Relaxed surfaces of HfMg2Ti2O3C2 (R-3m)

Miller indices refer to the conventional cell with roughly a = 3.1 Å, c = 37.5 Å. A slab's termination, or an adsorbate's site, needn't be the most stable one. Unless it was free, the lattice is the bulk crystal's, which may come from another functional.

A (1 0 -1 10) slab (10 C, 5 Hf, 10 Mg, 15 O and 10 Ti atoms), relaxed in r2SCAN:
50
Lattice="3.0807 0 0 0 15.4058 0 0 0 23.9293" pbc="T T F"
C 0 6.343 7.381
C 0 2.895 7.477
Hf 1.54 4.59 7.517
Ti 1.54 7.717 7.634
O 0 9.481 7.674
Ti 1.54 1.581 7.792
Mg 1.54 10.914 7.758
O 0 12.407 7.776
Mg 1.54 13.868 7.821
O 0 15.321 7.808
Ti 0 3.117 9.699
C 1.54 4.518 9.74
Hf 0 6.161 9.725
C 1.54 7.85 9.672
O 1.54 1.447 9.849
Ti 0 9.239 9.826
O 1.54 10.925 9.832
Mg 0 12.37 9.869
O 1.54 13.879 9.911
Mg 0 15.34 9.875
Ti 1.54 4.637 11.832
Mg 1.54 1.513 11.948
O 0 2.973 11.94
C 0 9.39 11.92
O 0 0.002 11.965
C 0 6.02 12.01
Hf 1.54 7.705 11.965
O 0 12.437 11.989
Mg 1.54 13.898 11.981
Ti 1.54 10.774 12.098
O 1.54 1.531 14.018
Mg 0 0.07 14.054
Mg 0 3.04 14.06
O 1.54 4.485 14.097
Ti 0 6.171 14.103
O 1.54 13.964 14.08
Hf 0 9.249 14.205
C 1.54 10.892 14.19
Ti 0 12.294 14.23
C 1.54 7.56 14.258
O 0 0.089 16.121
Mg 1.54 1.543 16.108
Ti 1.54 13.83 16.138
O 0 3.003 16.153
Mg 1.54 4.497 16.171
O 0 5.93 16.255
Ti 1.54 7.694 16.295
Hf 1.54 10.82 16.413
C 0 9.068 16.548
C 0 12.515 16.452

A (10-17) slab (10 C, 5 Hf, 10 Mg, 15 O and 10 Ti atoms), relaxed in r2SCAN with the first 19 atoms held:
50
Lattice="3.0807 0 0 -1.5403 14.0358 0 0 0 26.6767" pbc="T T F"
C 0 7.614 11.195
Hf 1.54 9.303 11.352
C 0 10.991 11.508
Ti 1.54 12.33 11.838
O 0 14.001 12.003
Mg 0 1.406 12.282
O 1.54 2.876 12.547
Mg 0 4.346 12.812
O 1.54 5.787 13.091
Ti 0 7.459 13.256
C 1.54 8.797 13.586
Hf 0 10.486 13.743
C 1.54 12.175 13.899
Ti 0 13.513 14.229
O 0 1.149 14.394
Mg 1.54 2.59 14.674
O 0 4.06 14.938
Mg 1.54 5.53 15.203
O 0 6.97 15.482
Mg 1.54 13.272 7.677
O 1.54 0.653 7.947
Mg 0 2.063 8.215
O 1.54 3.484 8.445
Ti 0 5.072 8.731
C 1.54 6.405 8.661
Hf 0 8.038 8.976
C 1.54 9.751 9.042
Ti 0 11.073 9.392
O 1.54 12.87 9.74
Mg 1.54 0.227 9.973
O 0 1.736 10.261
Mg 1.54 3.139 10.492
O 0 4.626 10.733
Ti 1.54 6.272 10.896
Ti 1.54 8.64 15.668
C 0 9.996 15.987
Hf 1.54 11.68 16.142
C 0 13.303 16.359
Ti 0 0.625 16.603
O 1.54 2.248 16.78
Mg 0 3.91 17.148
O 1.54 5.293 17.223
Mg 0 6.704 17.512
O 1.54 8.155 17.774
Ti 0 9.823 18.008
C 1.54 11.155 18.445
Hf 0 12.887 18.554
C 0 0.438 18.769
Ti 1.54 1.935 18.762
O 0 3.121 18.977
